Relaxed structures: Ba2MgS2Br2

In Ba2MgS2Br2, a fraction x of the Br atoms was replaced by Cl. Every composition used one cell of 7 atoms with 2 of these sites, and the atoms and the lattice relaxed.

Ba2MgS2Br2 (I4/mmm), relaxed in MS1 (VASP):
{"group": "I4/mmm", "cell": {"a": 4.986, "c": 16.792}, "sites": [["Ba", "4e", 0, 0, 0.3813], ["Br", "4e", 0, 0, 0.18], ["Mg", "2a", 0, 0, 0], ["S", "4c", 0, 0.5, 0]]}

Ba2MgS2Br2 (I4/mmm), relaxed in r2SCAN+D3(BJ) (VASP):
{"group": "I4/mmm", "cell": {"a": 4.932, "c": 16.579}, "sites": [["Ba", "4e", 0, 0, 0.3801], ["Br", "4e", 0, 0, 0.1796], ["Mg", "2a", 0, 0, 0], ["S", "4c", 0, 0.5, 0]]}

Ba2MgS2Br2 (I4/mmm), relaxed in r2SCAN0 (VASP):
{"group": "I4/mmm", "cell": {"a": 4.946, "c": 16.653}, "sites": [["Ba", "4e", 0, 0, 0.3806], ["Br", "4e", 0, 0, 0.1797], ["Mg", "2a", 0, 0, 0], ["S", "4c", 0, 0.5, 0]]}

Ba2MgS2Br2 (I4/mmm), relaxed in rev-vdW-DF2 (CP2K):
{"group": "I4/mmm", "cell": {"a": 4.991, "c": 16.806}, "sites": [["Ba", "4e", 0, 0, 0.3799], ["Br", "4e", 0, 0, 0.1796], ["Mg", "2a", 0, 0, 0], ["S", "4c", 0, 0.5, 0]]}

Ba2MgS2BrCl (I4mm), relaxed in PBEsol (our DFT code):
{"group": "I4mm", "cell": {"a": 4.914, "c": 16.025}, "sites": [["Ba", "2a", 0, 0, 0.3808], ["Ba", "2a", 0, 0, 0.6238], ["Br", "2a", 0, 0, 0.1805], ["Cl", "2a", 0, 0, 0.8233], ["Mg", "2a", 0, 0, 0.9907], ["S", "4b", 0, 0.5, 0.0004]]}

Ba2MgS2BrCl (I4mm), relaxed in MS1 (VASP):
{"group": "I4mm", "cell": {"a": 4.977, "c": 16.442}, "sites": [["Ba", "2a", 0, 0, 0.3814], ["Ba", "2a", 0, 0, 0.6227], ["Br", "2a", 0, 0, 0.1829], ["Cl", "2a", 0, 0, 0.8245], ["Mg", "2a", 0, 0, 0.9884], ["S", "4b", 0, 0.5, 0.0001]]}

Ba2MgS2BrCl (I4mm), relaxed in r2SCAN+D3(BJ) (VASP):
{"group": "I4mm", "cell": {"a": 4.922, "c": 16.233}, "sites": [["Ba", "2a", 0, 0, 0.3802], ["Ba", "2a", 0, 0, 0.6241], ["Br", "2a", 0, 0, 0.1814], ["Cl", "2a", 0, 0, 0.8239], ["Mg", "2a", 0, 0, 0.99], ["S", "4b", 0, 0.5, 0.0002]]}

Ba2MgS2BrCl (I4mm), relaxed in r2SCAN0 (VASP):
{"group": "I4mm", "cell": {"a": 4.937, "c": 16.307}, "sites": [["Ba", "2a", 0, 0, 0.3807], ["Ba", "2a", 0, 0, 0.6234], ["Br", "2a", 0, 0, 0.1817], ["Cl", "2a", 0, 0, 0.8242], ["Mg", "2a", 0, 0, 0.9898], ["S", "4b", 0, 0.5, 0.0001]]}

Ba2MgS2BrCl (I4mm), relaxed in HSE06 (VASP):
{"group": "I4mm", "cell": {"a": 4.954, "c": 16.321}, "sites": [["Ba", "2a", 0, 0, 0.3813], ["Ba", "2a", 0, 0, 0.6228], ["Br", "2a", 0, 0, 0.1821], ["Cl", "2a", 0, 0, 0.8241], ["Mg", "2a", 0, 0, 0.9894], ["S", "4b", 0, 0.5, 0.0002]]}

Ba2MgS2Cl2 (I4/mmm), relaxed in MS1 (VASP):
{"group": "I4/mmm", "cell": {"a": 4.969, "c": 16.007}, "sites": [["Ba", "4e", 0, 0, 0.3765], ["Cl", "4e", 0, 0, 0.1791], ["Mg", "2a", 0, 0, 0], ["S", "4c", 0, 0.5, 0]]}

Ba2MgS2Cl2 (I4/mmm), relaxed in r2SCAN+D3(BJ) (VASP):
{"group": "I4/mmm", "cell": {"a": 4.913, "c": 15.844}, "sites": [["Ba", "4e", 0, 0, 0.3755], ["Cl", "4e", 0, 0, 0.1781], ["Mg", "2a", 0, 0, 0], ["S", "4c", 0, 0.5, 0]]}

Ba2MgS2Cl2 (I4/mmm), relaxed in r2SCAN0 (VASP):
{"group": "I4/mmm", "cell": {"a": 4.929, "c": 15.91}, "sites": [["Ba", "4e", 0, 0, 0.376], ["Cl", "4e", 0, 0, 0.1784], ["Mg", "2a", 0, 0, 0], ["S", "4c", 0, 0.5, 0]]}

Ba2MgS2Cl2 (I4/mmm), relaxed in HSE06 (VASP):
{"group": "I4/mmm", "cell": {"a": 4.947, "c": 15.904}, "sites": [["Ba", "4e", 0, 0, 0.3765], ["Cl", "4e", 0, 0, 0.1789], ["Mg", "2a", 0, 0, 0], ["S", "4c", 0, 0.5, 0]]}

Ba2MgS2Cl2 (I4/mmm), relaxed in rev-vdW-DF2 (CP2K):
{"group": "I4/mmm", "cell": {"a": 4.97, "c": 16.068}, "sites": [["Ba", "4e", 0, 0, 0.3751], ["Cl", "4e", 0, 0, 0.1778], ["Mg", "2a", 0, 0, 0], ["S", "4c", 0, 0.5, 0]]}
